Relaxed structures from a DFT study of As on Si's site at the C core of the basal 90° Shockley partial in SiC (P63mc)

They can include metastable forms and reference structures, such as a clean host or a free molecule. Learned potentials proposed many of the starting structures, and made any amorphous part.

The defect in the dipole's cell (AsC448Si447, net moment 1 μB), relaxed in r2SCAN:
896
Lattice="19.5527 -20.1928 -1.5565 17.7566 20.1928 1.5522 0 0 12.3107" pbc="T T T"
Si 8.974 -2.41 -0.178
C 8.89 -5.503 -0.064
C 17.579 -17.966 -0.014
Si 19.37 -17.343 -0.008
C 19.458 -15.449 -0.01
Si 15.942 -14.797 -0.011
Si 21.246 -14.823 -0.011
C 15.973 -12.906 -0.011
C 21.288 -12.92 -0.013
Si 14.209 -12.277 -0.012
Si 19.516 -12.288 -0.012
Si 24.856 -12.307 -0.019
C 14.206 -10.402 -0.013
C 19.522 -10.395 -0.011
C 24.867 -10.395 -0.014
Si 12.431 -9.793 -0.014
Si 17.745 -9.766 -0.011
Si 23.085 -9.754 -0.012
Si 28.433 -9.757 -0.015
C 12.412 -7.918 -0.019
C 17.721 -7.873 -0.01
C 23.076 -7.843 -0.009
C 28.442 -7.829 -0.009
Si 8.883 -7.356 -0.036
Si 14.173 -7.285 -0.012
Si 19.491 -7.241 -0.009
Si 24.858 -7.196 -0.008
Si 30.234 -7.204 -0.017
C 14.131 -5.407 -0.009
C 19.436 -5.351 -0.008
C 24.829 -5.284 -0.003
C 30.26 -5.288 -0.021
Si 10.647 -4.892 -0.019
Si 5.405 -4.819 -0.02
Si 15.876 -4.75 -0.007
Si 21.202 -4.706 -0.009
Si 32.08 -4.689 -0.012
Si 26.618 -4.617 0.031
C 10.655 -3.056 -0.01
C 5.487 -2.929 -0.017
C 15.775 -2.858 0
C 21.086 -2.81 -0.011
C 32.163 -2.784 -0.016
Si 13.992 -2.255 0.003
Si 3.784 -2.24 0.011
Si 19.266 -2.198 -0.006
Si 24.642 -2.115 0.012
Si 30.375 -2.107 -0.029
C 13.784 -0.366 0.027
C 19.054 -0.312 -0.003
C 36.011 -0.306 -0.006
C 26.563 -2.683 0.091
C 4.054 -0.347 0.069
Si 11.999 0.234 0.075
Si 5.916 0.255 0.145
Si 27.169 0.537 0.371
Si 9.408 0.225 1.231
C 8.069 -3.028 1.363
Si 25.078 0.535 1.404
C 8.965 2.102 1.417
C 20.231 -17.981 1.533
Si 22.036 -17.361 1.538
C 22.122 -15.465 1.529
C 16.809 -15.433 1.527
Si 18.587 -14.81 1.527
Si 23.921 -14.847 1.523
C 13.328 -12.883 1.528
C 18.627 -12.913 1.527
C 23.958 -12.936 1.522
Si 16.86 -12.283 1.527
Si 22.182 -12.294 1.526
C 11.55 -10.411 1.526
C 16.862 -10.398 1.527
C 22.192 -10.393 1.527
C 27.541 -10.405 1.523
Si 9.774 -9.81 1.523
Si 15.087 -9.778 1.527
Si 20.41 -9.762 1.528
Si 25.761 -9.752 1.525
C 9.765 -7.943 1.51
C 15.064 -7.894 1.525
C 20.391 -7.861 1.529
C 25.762 -7.83 1.53
Si 11.531 -7.328 1.525
Si 16.826 -7.258 1.529
Si 22.167 -7.225 1.53
Si 27.548 -7.185 1.535
C 6.256 -5.458 1.515
C 11.51 -5.465 1.528
C 16.773 -5.372 1.531
C 22.118 -5.33 1.531
C 27.556 -5.266 1.547
Si 8.028 -4.882 1.458
Si 13.244 -4.789 1.529
Si 18.528 -4.726 1.531
Si 23.892 -4.674 1.533
Si 29.384 -4.655 1.533
C 2.887 -2.873 1.541
C 13.169 -2.897 1.541
C 18.413 -2.833 1.534
C 23.775 -2.78 1.536
C 29.454 -2.758 1.533
Si 6.368 -2.359 1.528
Si 11.4 -2.313 1.529
Si 16.612 -2.217 1.541
Si 21.938 -2.174 1.533
Si 33.116 -2.173 1.527
C 1.344 -0.319 1.55
C 21.691 -0.292 1.53
C 33.361 -0.282 1.501
Si 19.893 0.328 1.54
Si 35.161 0.337 1.524
Si 29.927 0.395 1.524
C 19.723 2.221 1.542
Si 5.176 2.804 1.548
Si 10.752 2.767 1.519
Si 16.154 2.823 1.546
Si 21.468 2.865 1.54
Si 31.86 2.893 1.544
C 5.251 4.701 1.537
C 10.688 4.665 1.531
C 16.067 4.713 1.542
C 21.396 4.749 1.545
C 31.923 4.779 1.543
Si 7.054 5.315 1.514
Si 12.471 5.321 1.54
Si 17.838 5.355 1.542
Si 28.428 5.457 1.548
C 7.082 7.234 1.527
C 12.446 7.229 1.541
C 17.799 7.25 1.543
C 23.119 7.282 1.547
C 28.427 7.322 1.542
Si 10.657 7.859 1.538
Si 16.014 7.871 1.543
Si 21.342 7.886 1.544
Si 26.652 7.914 1.548
C 10.658 9.775 1.542
C 16.007 9.765 1.544
C 21.329 9.764 1.542
C 26.644 9.776 1.538
Si 14.229 10.404 1.544
Si 19.557 10.395 1.543
Si 24.868 10.381 1.54
C 24.866 12.25 1.534
C 14.251 12.309 1.546
C 19.571 12.286 1.544
Si 16.039 12.929 1.546
Si 21.345 12.896 1.542
C 16.095 14.823 1.549
C 21.388 14.778 1.542
Si 17.889 15.448 1.549
Si 27.661 -2.092 1.607
C 11.153 -0.421 1.59
C 16.391 -0.331 1.558
Si 3.146 0.305 1.569
Si 14.572 0.286 1.584
C 3.352 2.194 1.551
C 14.38 2.179 1.551
C 30.084 2.288 1.558
C 24.91 2.387 1.551
Si 26.663 2.99 1.602
C 26.665 4.846 1.573
Si 23.147 5.403 1.551
C 18.003 17.344 1.555
Si 16.254 17.994 1.552
C 28.156 -0.239 1.737
C 6.742 -0.522 1.761
C 8.273 -0.527 2.473
Si 8.809 -2.358 2.906
Si 8.883 -7.343 3.045
C 8.879 -5.481 3.019
Si 10.619 -4.834 3.049
Si 24.682 -2.119 3.044
C 24.408 -0.236 3.001
C 30.82 -0.249 3.015
Si 22.553 0.36 3.049
Si 7.933 2.73 2.978
C 7.956 4.648 3.029
C 17.575 -17.965 3.066
Si 19.367 -17.341 3.069
C 19.455 -15.448 3.067
Si 15.953 -14.784 3.067
Si 21.243 -14.823 3.067
C 15.98 -12.898 3.067
C 21.287 -12.92 3.064
Si 14.212 -12.279 3.068
Si 19.515 -12.289 3.066
Si 24.858 -12.308 3.058
C 14.208 -10.405 3.066
C 19.522 -10.396 3.067
C 24.868 -10.396 3.064
Si 12.434 -9.797 3.064
Si 17.744 -9.768 3.067
Si 23.085 -9.755 3.066
Si 28.433 -9.757 3.064
C 12.419 -7.927 3.059
C 17.72 -7.874 3.067
C 23.076 -7.844 3.068
C 28.441 -7.829 3.074
Si 14.175 -7.286 3.063
Si 19.49 -7.242 3.068
Si 24.858 -7.198 3.068
Si 30.234 -7.204 3.075
C 14.133 -5.407 3.064
C 19.435 -5.352 3.071
C 24.831 -5.288 3.069
C 30.262 -5.288 3.084
Si 5.406 -4.821 3.064
Si 15.876 -4.747 3.07
Si 21.2 -4.708 3.07
Si 32.087 -4.697 3.074
Si 26.621 -4.619 3.075
C 5.494 -2.942 3.072
C 10.575 -2.937 3.055
C 15.771 -2.854 3.077
C 21.08 -2.815 3.07
C 32.182 -2.802 3.078
C 26.571 -2.687 3.078
Si 3.78 -2.248 3.08
Si 13.982 -2.248 3.085
Si 19.264 -2.199 3.074
Si 30.412 -2.111 3.07
C 3.97 -0.351 3.11
C 13.697 -0.366 3.139
C 19.044 -0.315 3.072
C 36 -0.304 3.075
Si 0.502 0.322 3.092
Si 17.246 0.311 3.086
Si 32.564 0.361 3.052
C 6.065 2.133 3.069
C 11.658 2.121 3.086
C 17.068 2.205 3.082
C 22.353 2.247 3.081
C 32.711 2.254 3.076
C 27.527 2.377 3.148
Si 13.452 2.785 3.091
Si 18.824 2.843 3.079
Si 24.07 2.929 3.101
Si 34.487 2.87 3.076
Si 29.278 2.998 3.093
C 13.376 4.683 3.08
C 18.74 4.73 3.08
C 24.03 4.801 3.1
C 29.301 4.851 3.083
Si 9.758 5.284 3.068
Si 15.157 5.337 3.082
Si 20.5 5.373 3.082
Si 25.783 5.444 3.107
Si 31.073 5.435 3.082
C 9.762 7.212 3.075
C 15.123 7.239 3.082
C 20.463 7.262 3.082
C 25.77 7.311 3.091
Si 7.981 7.868 3.07
Si 13.335 7.863 3.082
Si 18.683 7.878 3.081
Si 23.994 7.902 3.085
Si 29.313 7.917 3.082
C 13.332 9.768 3.083
C 18.672 9.765 3.082
C 23.984 9.769 3.079
Si 11.553 10.422 3.082
Si 16.898 10.399 3.082
Si 22.211 10.388 3.08
C 11.568 12.345 3.085
C 16.918 12.297 3.084
C 22.216 12.269 3.08
Si 18.698 12.917 3.084
Si 23.989 12.865 3.073
Si 13.366 12.952 3.084
C 18.752 14.806 3.086
C 13.411 14.851 3.085
Si 20.535 15.425 3.084
Si 15.221 15.467 3.087
C 15.327 17.364 3.088
Si 18.908 17.979 3.094
Si 5.757 0.246 3.151
Si 11.823 0.222 3.188
Si 27.876 0.564 3.443
Si 8.332 0.22 4.296
C 8.055 -3.008 4.493
Si 29.97 0.54 4.473
C 8.79 2.085 4.506
C 20.23 -17.979 4.607
Si 22.035 -17.356 4.609
C 22.121 -15.463 4.604
C 16.807 -15.435 4.606
Si 18.587 -14.811 4.607
Si 23.919 -14.848 4.598
C 13.325 -12.89 4.607
C 18.627 -12.913 4.606
C 23.958 -12.936 4.597
Si 16.86 -12.283 4.607
Si 22.182 -12.294 4.602
C 11.551 -10.411 4.603
C 16.861 -10.398 4.606
C 22.193 -10.393 4.604
C 27.54 -10.406 4.6
Si 9.775 -9.811 4.598
Si 15.087 -9.776 4.605
Si 20.411 -9.761 4.605
Si 25.761 -9.751 4.603
C 9.766 -7.947 4.583
C 15.063 -7.892 4.604
C 20.393 -7.859 4.607
C 25.76 -7.828 4.608
Si 11.53 -7.325 4.589
Si 16.825 -7.257 4.606
Si 22.17 -7.222 4.607
Si 27.543 -7.176 4.613
C 6.256 -5.463 4.596
C 11.508 -5.459 4.581
C 16.772 -5.372 4.609
C 22.125 -5.324 4.608
C 27.534 -5.242 4.625
Si 8.019 -4.871 4.554
Si 13.25 -4.8 4.603
Si 18.527 -4.727 4.61
Si 23.903 -4.668 4.607
Si 29.338 -4.603 4.609
C 2.889 -2.867 4.62
C 13.183 -2.919 4.613
C 18.411 -2.834 4.613
C 23.809 -2.765 4.599
C 29.337 -2.63 4.605
Si 11.418 -2.365 4.625
Si 6.373 -2.299 4.607
Si 16.613 -2.217 4.617
Si 21.95 -2.172 4.603
Si 33.127 -2.174 4.609
C 1.357 -0.319 4.641
C 16.403 -0.331 4.623
C 21.692 -0.292 4.58
C 33.361 -0.283 4.607
Si 14.595 0.288 4.64
Si 19.891 0.328 4.601
Si 35.159 0.337 4.617
Si 25.118 0.387 4.6
C 3.365 2.189 4.635
C 14.394 2.18 4.623
C 19.718 2.22 4.616
C 24.957 2.285 4.632
C 30.141 2.39 4.621
Si 10.68 2.691 4.599
Si 5.194 2.785 4.63
Si 16.16 2.825 4.621
Si 21.461 2.865 4.617
Si 31.893 2.935 4.618
C 10.655 4.622 4.611
C 5.258 4.69 4.616
C 16.071 4.714 4.619
C 21.393 4.751 4.621
C 26.663 4.833 4.649
C 31.943 4.808 4.619
Si 7.064 5.3 4.589
Si 12.452 5.298 4.617
Si 17.84 5.357 4.62
Si 23.141 5.416 4.627
Si 28.427 5.446 4.631
C 7.084 7.226 4.605
C 12.438 7.217 4.618
C 17.8 7.251 4.62
C 23.115 7.29 4.624
C 28.427 7.315 4.623
Si 10.655 7.858 4.615
Si 16.015 7.871 4.62
Si 21.339 7.889 4.621
Si 26.653 7.912 4.626
C 10.658 9.775 4.619
C 16.007 9.765 4.621
C 21.327 9.766 4.62
C 26.644 9.774 4.615
Si 14.229 10.406 4.621
Si 19.556 10.395 4.621
Si 24.869 10.382 4.617
C 14.25 12.312 4.623
C 19.57 12.285 4.622
C 24.867 12.254 4.611
Si 16.039 12.93 4.623
Si 21.345 12.896 4.62
C 16.094 14.824 4.625
C 21.387 14.777 4.621
Si 17.889 15.45 4.626
C 18.002 17.348 4.632
Si 16.251 17.995 4.629
Si 27.38 -2.064 4.674
C 6.591 -0.405 4.689
Si 3.173 0.301 4.665
Si 26.669 2.972 4.675
C 11.025 -0.535 4.836
C 26.893 -0.232 4.799
C 9.483 -0.553 5.507
Si 8.975 -2.39 5.963
C 17.579 -17.966 6.142
Si 19.369 -17.343 6.147
C 19.458 -15.449 6.145
Si 15.942 -14.797 6.144
Si 21.246 -14.823 6.144
C 15.973 -12.906 6.144
C 21.288 -12.92 6.143
Si 14.209 -12.277 6.144
Si 19.516 -12.288 6.144
Si 24.856 -12.306 6.136
C 14.206 -10.403 6.143
C 19.522 -10.395 6.144
C 24.867 -10.395 6.141
Si 12.431 -9.793 6.141
Si 17.745 -9.766 6.144
Si 23.085 -9.754 6.143
Si 28.433 -9.757 6.139
C 12.412 -7.918 6.136
C 17.721 -7.873 6.145
C 23.076 -7.843 6.146
C 28.442 -7.829 6.147
Si 8.884 -7.357 6.119
Si 14.173 -7.285 6.143
Si 19.491 -7.241 6.146
Si 24.858 -7.196 6.147
Si 30.234 -7.204 6.138
C 8.89 -5.507 6.09
C 14.13 -5.407 6.146
C 19.436 -5.351 6.147
C 30.26 -5.288 6.134
Si 10.645 -4.89 6.134
Si 5.405 -4.816 6.132
Si 15.876 -4.749 6.148
Si 21.202 -4.706 6.146
Si 32.08 -4.689 6.144
C 10.652 -3.057 6.145
C 5.486 -2.927 6.135
C 21.086 -2.81 6.144
C 32.163 -2.784 6.139
Si 19.266 -2.198 6.15
Si 30.375 -2.107 6.127
C 24.232 -0.26 6.103
C 36.01 -0.306 6.149
C 30.642 -0.216 6.079
Si 22.488 0.351 6.129
Si 32.497 0.371 6.124
C 11.682 2.122 6.144
Si 7.942 2.727 6.093
C 7.959 4.647 6.127
Si 9.759 5.288 6.143
Si 7.981 7.868 6.146
C 24.829 -5.284 6.152
Si 26.618 -4.617 6.186
C 15.774 -2.858 6.156
C 26.563 -2.683 6.247
Si 13.991 -2.255 6.158
Si 3.783 -2.238 6.164
Si 24.642 -2.115 6.167
C 13.784 -0.367 6.183
C 4.05 -0.347 6.227
C 19.054 -0.312 6.152
Si 11.993 0.23 6.225
Si 0.495 0.324 6.167
Si 17.241 0.311 6.165
C 6.094 2.141 6.185
C 17.066 2.204 6.162
C 22.344 2.246 6.151
C 32.699 2.256 6.155
C 27.515 2.354 6.227
Si 13.463 2.797 6.153
Si 18.824 2.841 6.159
Si 24.065 2.933 6.154
Si 29.269 2.946 6.176
Si 34.482 2.866 6.158
C 13.381 4.689 6.156
C 18.74 4.729 6.159
C 24.028 4.803 6.159
C 29.294 4.819 6.169
Si 15.16 5.339 6.157
Si 20.5 5.372 6.16
Si 25.783 5.441 6.181
Si 31.066 5.423 6.16
C 9.762 7.214 6.152
C 15.125 7.24 6.158
C 20.463 7.261 6.16
C 25.77 7.309 6.167
Si 13.336 7.861 6.156
Si 18.683 7.878 6.16
Si 23.994 7.901 6.163
Si 29.313 7.918 6.159
C 13.334 9.766 6.158
C 18.672 9.764 6.16
C 23.984 9.769 6.157
Si 11.555 10.417 6.158
Si 16.898 10.399 6.16
Si 22.211 10.388 6.158
C 11.574 12.333 6.163
C 16.918 12.297 6.162
C 22.217 12.268 6.157
Si 13.368 12.949 6.164
Si 18.698 12.917 6.161
Si 23.99 12.863 6.152
C 13.417 14.848 6.167
C 18.752 14.807 6.163
Si 20.536 15.428 6.162
Si 15.223 15.466 6.166
C 15.334 17.363 6.169
Si 18.909 17.98 6.174
Si 5.92 0.25 6.27
Si 27.169 0.537 6.526
Si 9.418 0.217 7.332
C 8.066 -3.034 7.509
Si 8.027 -4.886 7.607
Si 25.078 0.535 7.559
C 8.961 2.093 7.576
C 20.231 -17.981 7.688
Si 22.035 -17.361 7.693
C 22.122 -15.465 7.685
C 16.809 -15.433 7.683
Si 18.587 -14.81 7.683
Si 23.921 -14.847 7.677
C 13.328 -12.883 7.683
C 18.627 -12.913 7.682
C 23.959 -12.936 7.677
Si 16.86 -12.283 7.682
Si 22.182 -12.294 7.681
C 11.55 -10.411 7.681
C 16.862 -10.398 7.682
C 22.192 -10.392 7.682
C 27.541 -10.405 7.678
Si 9.774 -9.81 7.678
Si 15.087 -9.778 7.682
Si 20.41 -9.762 7.683
Si 25.761 -9.751 7.68
C 9.765 -7.944 7.666
C 15.064 -7.894 7.681
C 20.391 -7.861 7.685
C 25.762 -7.83 7.685
Si 11.531 -7.329 7.68
Si 16.826 -7.258 7.684
Si 22.167 -7.225 7.685
Si 27.548 -7.185 7.69
C 6.255 -5.459 7.669
C 11.51 -5.466 7.683
C 16.773 -5.372 7.687
C 22.118 -5.33 7.686
C 27.556 -5.266 7.702
Si 13.244 -4.79 7.684
Si 18.528 -4.726 7.687
Si 23.892 -4.674 7.689
Si 29.384 -4.655 7.688
C 2.885 -2.874 7.695
C 13.169 -2.898 7.696
C 18.413 -2.833 7.689
C 23.775 -2.78 7.691
C 29.454 -2.758 7.688
Si 6.362 -2.369 7.679
Si 11.4 -2.314 7.678
Si 16.612 -2.217 7.696
Si 21.938 -2.174 7.688
Si 33.116 -2.173 7.682
C 11.151 -0.423 7.749
C 1.341 -0.32 7.705
C 16.39 -0.331 7.713
C 21.691 -0.292 7.685
C 33.36 -0.282 7.656
Si 3.14 0.306 7.72
Si 14.572 0.286 7.737
Si 19.893 0.328 7.695
Si 35.161 0.337 7.679
Si 29.927 0.395 7.679
C 3.351 2.194 7.707
C 14.38 2.178 7.705
C 19.723 2.221 7.697
C 30.084 2.288 7.714
C 24.91 2.387 7.707
Si 5.174 2.804 7.695
Si 10.75 2.764 7.673
Si 16.153 2.823 7.7
Si 21.468 2.865 7.695
Si 31.86 2.893 7.699
C 5.25 4.701 7.692
C 10.687 4.663 7.687
C 16.067 4.713 7.697
C 21.396 4.749 7.7
C 26.665 4.846 7.729
C 31.923 4.779 7.698
Si 7.053 5.316 7.662
Si 12.47 5.32 7.694
Si 17.838 5.355 7.697
Si 23.147 5.403 7.706
Si 28.428 5.456 7.703
C 7.082 7.234 7.682
C 12.446 7.229 7.696
C 17.799 7.25 7.698
C 23.119 7.282 7.702
C 28.427 7.322 7.698
Si 10.657 7.859 7.692
Si 16.014 7.87 7.698
Si 21.342 7.886 7.699
Si 26.652 7.914 7.703
C 10.658 9.775 7.697
C 16.007 9.765 7.699
C 21.329 9.764 7.697
C 26.644 9.776 7.693
Si 14.229 10.403 7.699
Si 19.557 10.395 7.698
Si 24.868 10.38 7.694
C 24.866 12.249 7.689
C 14.251 12.309 7.702
C 19.571 12.286 7.699
Si 16.039 12.929 7.701
Si 21.345 12.896 7.696
C 16.095 14.823 7.704
C 21.388 14.779 7.697
Si 17.889 15.448 7.704
C 18.003 17.344 7.71
Si 16.254 17.994 7.707
Si 27.661 -2.092 7.763
Si 26.663 2.99 7.757
C 6.74 -0.531 7.921
C 28.156 -0.239 7.892
C 8.257 -0.569 8.566
Si 8.811 -2.393 9.05
Si 7.923 2.754 9.105
C 17.575 -17.965 9.221
Si 19.367 -17.341 9.224
C 19.455 -15.448 9.223
Si 15.953 -14.784 9.222
Si 21.243 -14.823 9.222
C 15.98 -12.898 9.222
C 21.287 -12.92 9.22
Si 14.212 -12.279 9.223
Si 19.515 -12.289 9.222
Si 24.857 -12.307 9.214
C 14.208 -10.405 9.222
C 19.522 -10.396 9.222
C 24.868 -10.396 9.219
Si 12.434 -9.797 9.219
Si 17.744 -9.768 9.222
Si 23.085 -9.754 9.221
Si 28.433 -9.756 9.22
C 12.419 -7.928 9.214
C 17.72 -7.875 9.223
C 23.076 -7.843 9.223
C 28.441 -7.829 9.229
Si 8.883 -7.345 9.2
Si 14.175 -7.286 9.218
Si 19.49 -7.242 9.224
Si 24.858 -7.198 9.224
Si 30.234 -7.204 9.231
C 8.878 -5.48 9.174
C 14.134 -5.408 9.219
C 19.435 -5.352 9.226
C 24.831 -5.287 9.225
C 30.262 -5.288 9.239
Si 5.404 -4.828 9.218
Si 10.622 -4.84 9.203
Si 15.876 -4.748 9.225
Si 21.2 -4.708 9.225
Si 32.087 -4.697 9.23
Si 26.621 -4.619 9.231
C 5.489 -2.948 9.226
C 10.577 -2.941 9.209
C 15.771 -2.854 9.233
C 21.08 -2.815 9.226
C 32.182 -2.803 9.234
C 26.571 -2.687 9.234
Si 3.775 -2.253 9.234
Si 13.983 -2.249 9.239
Si 19.264 -2.199 9.229
Si 24.682 -2.119 9.2
Si 30.412 -2.111 9.225
C 19.044 -0.315 9.228
C 36 -0.304 9.231
C 24.408 -0.236 9.156
C 30.82 -0.249 9.17
Si 0.5 0.323 9.248
Si 17.247 0.311 9.241
Si 22.553 0.36 9.204
Si 32.564 0.361 9.207
C 6.064 2.133 9.223
C 11.662 2.121 9.242
C 17.068 2.205 9.237
C 22.353 2.247 9.236
C 32.711 2.254 9.232
Si 13.457 2.786 9.245
Si 18.824 2.844 9.234
Si 34.487 2.87 9.232
Si 29.278 2.998 9.248
C 7.955 4.656 9.182
C 13.377 4.683 9.236
C 18.74 4.73 9.236
C 29.301 4.851 9.238
Si 9.761 5.288 9.22
Si 15.158 5.337 9.237
Si 20.5 5.373 9.237
Si 31.073 5.435 9.237
C 9.763 7.213 9.231
C 15.124 7.24 9.237
C 20.463 7.262 9.237
C 25.77 7.311 9.246
Si 7.981 7.868 9.225
Si 13.335 7.863 9.236
Si 18.683 7.878 9.236
Si 23.994 7.902 9.241
Si 29.313 7.917 9.237
C 13.332 9.769 9.238
C 18.672 9.764 9.237
C 23.984 9.769 9.235
Si 11.553 10.422 9.236
Si 16.898 10.399 9.237
Si 22.211 10.388 9.236
C 11.568 12.345 9.24
C 16.918 12.296 9.239
C 22.216 12.269 9.235
Si 18.698 12.916 9.239
Si 23.989 12.863 9.227
Si 13.366 12.952 9.239
C 18.752 14.806 9.241
C 13.411 14.851 9.24
Si 20.535 15.424 9.238
Si 15.22 15.467 9.242
C 15.327 17.364 9.244
Si 18.906 17.978 9.249
C 3.962 -0.355 9.263
C 13.698 -0.366 9.295
Si 11.828 0.222 9.338
Si 5.73 0.253 9.286
C 27.527 2.377 9.304
Si 24.07 2.929 9.256
C 24.03 4.801 9.256
Si 25.783 5.444 9.262
Si 27.876 0.564 9.599
As 8.335 0.231 10.441
C 8.056 -3.002 10.649
Si 29.97 0.54 10.628
C 9.766 -7.945 10.739
Si 11.53 -7.327 10.744
C 11.508 -5.46 10.737
Si 8.02 -4.876 10.711
C 21.692 -0.292 10.735
C 8.791 2.145 10.661
Si 7.062 5.305 10.744
C 20.23 -17.979 10.763
Si 22.035 -17.356 10.765
C 22.122 -15.463 10.759
C 16.807 -15.435 10.761
Si 18.587 -14.81 10.762
Si 23.919 -14.847 10.754
C 13.325 -12.89 10.762
C 18.627 -12.913 10.761
C 23.959 -12.936 10.752
Si 16.86 -12.283 10.762
Si 22.182 -12.294 10.758
C 11.551 -10.411 10.758
C 16.861 -10.398 10.762
C 22.193 -10.393 10.76
C 27.54 -10.406 10.755
Si 9.774 -9.811 10.753
Si 15.087 -9.776 10.76
Si 20.411 -9.761 10.761
Si 25.761 -9.75 10.758
C 15.063 -7.892 10.759
C 20.393 -7.859 10.762
C 25.76 -7.828 10.763
Si 16.825 -7.258 10.761
Si 22.17 -7.222 10.762
Si 27.543 -7.176 10.768
C 6.256 -5.463 10.752
C 16.772 -5.372 10.764
C 22.125 -5.324 10.764
C 27.534 -5.242 10.781
Si 13.252 -4.801 10.758
Si 18.527 -4.727 10.765
Si 23.903 -4.668 10.762
Si 29.338 -4.603 10.764
C 2.888 -2.868 10.776
C 13.184 -2.92 10.768
C 18.411 -2.834 10.768
C 23.809 -2.765 10.754
C 29.337 -2.63 10.761
Si 11.422 -2.371 10.779
Si 6.363 -2.327 10.761
Si 16.613 -2.218 10.772
Si 21.95 -2.172 10.758
Si 33.127 -2.174 10.764
Si 27.38 -2.064 10.829
C 6.552 -0.411 10.843
C 1.357 -0.319 10.796
C 16.404 -0.331 10.779
C 33.361 -0.283 10.762
Si 3.17 0.302 10.822
Si 14.597 0.288 10.795
Si 19.891 0.328 10.757
Si 35.158 0.338 10.773
Si 25.118 0.387 10.755
C 3.366 2.188 10.79
C 14.396 2.181 10.779
C 19.718 2.22 10.772
C 24.957 2.285 10.788
C 30.141 2.39 10.777
Si 10.713 2.707 10.756
Si 5.192 2.787 10.786
Si 16.162 2.826 10.776
Si 21.462 2.865 10.772
Si 31.893 2.935 10.773
Si 26.669 2.972 10.831
C 10.657 4.628 10.767
C 5.258 4.69 10.771
C 16.072 4.715 10.775
C 21.393 4.751 10.776
C 26.663 4.833 10.804
C 31.943 4.808 10.774
Si 12.457 5.303 10.772
Si 17.841 5.357 10.775
Si 23.141 5.416 10.782
Si 28.427 5.446 10.787
C 7.085 7.228 10.76
C 12.439 7.219 10.773
C 17.8 7.252 10.776
C 23.115 7.29 10.779
C 28.427 7.315 10.778
Si 10.656 7.86 10.77
Si 16.015 7.871 10.775
Si 21.339 7.889 10.777
Si 26.653 7.912 10.781
C 10.658 9.776 10.774
C 16.007 9.766 10.776
C 21.327 9.766 10.775
C 26.644 9.774 10.771
Si 14.229 10.406 10.776
Si 19.556 10.395 10.776
Si 24.869 10.382 10.772
C 14.25 12.312 10.778
C 19.57 12.285 10.777
C 24.867 12.254 10.766
Si 16.039 12.93 10.778
Si 21.344 12.894 10.775
C 16.094 14.824 10.78
C 21.386 14.775 10.776
Si 17.889 15.45 10.781
C 18.002 17.347 10.787
Si 16.251 17.995 10.785
C 11.031 -0.537 10.994
C 26.893 -0.232 10.954
C 9.52 -0.563 11.68
C 30.642 -0.216 12.235
C 24.232 -0.26 12.259
Si 0.496 0.324 12.323
Si 17.241 0.311 12.321
Si 22.488 0.351 12.285
Si 32.497 0.371 12.28
C 6.097 2.142 12.34
C 11.688 2.125 12.3
C 17.066 2.204 12.318
C 22.344 2.246 12.307
C 32.699 2.256 12.311
Si 7.933 2.747 12.277
Si 13.47 2.8 12.309
Si 18.824 2.841 12.314
Si 24.065 2.933 12.31
Si 29.269 2.946 12.331
Si 34.482 2.866 12.314
C 7.959 4.655 12.283
C 13.383 4.691 12.312
C 18.74 4.729 12.314
C 24.028 4.803 12.314
C 29.294 4.819 12.324
Si 9.761 5.293 12.302
Si 15.162 5.341 12.312
Si 20.501 5.372 12.316
Si 25.783 5.441 12.336
Si 31.066 5.423 12.315
C 9.763 7.215 12.307
C 15.125 7.241 12.313
C 20.463 7.261 12.316
C 25.77 7.309 12.322
Si 7.981 7.869 12.303
Si 13.337 7.863 12.312
Si 18.683 7.878 12.315
Si 23.994 7.901 12.318
Si 29.313 7.918 12.315
C 13.334 9.767 12.313
C 18.672 9.764 12.315
C 23.984 9.769 12.312
Si 11.555 10.417 12.314
Si 16.898 10.399 12.315
Si 22.211 10.388 12.313
C 11.574 12.333 12.318
C 16.917 12.297 12.317
C 22.217 12.269 12.312
Si 13.368 12.949 12.319
Si 18.698 12.917 12.316
Si 23.99 12.861 12.307
C 13.417 14.848 12.322
C 18.752 14.807 12.319
Si 20.535 15.427 12.318
Si 15.223 15.465 12.321
C 15.334 17.363 12.324
Si 18.908 17.979 12.33
C 27.515 2.354 12.382
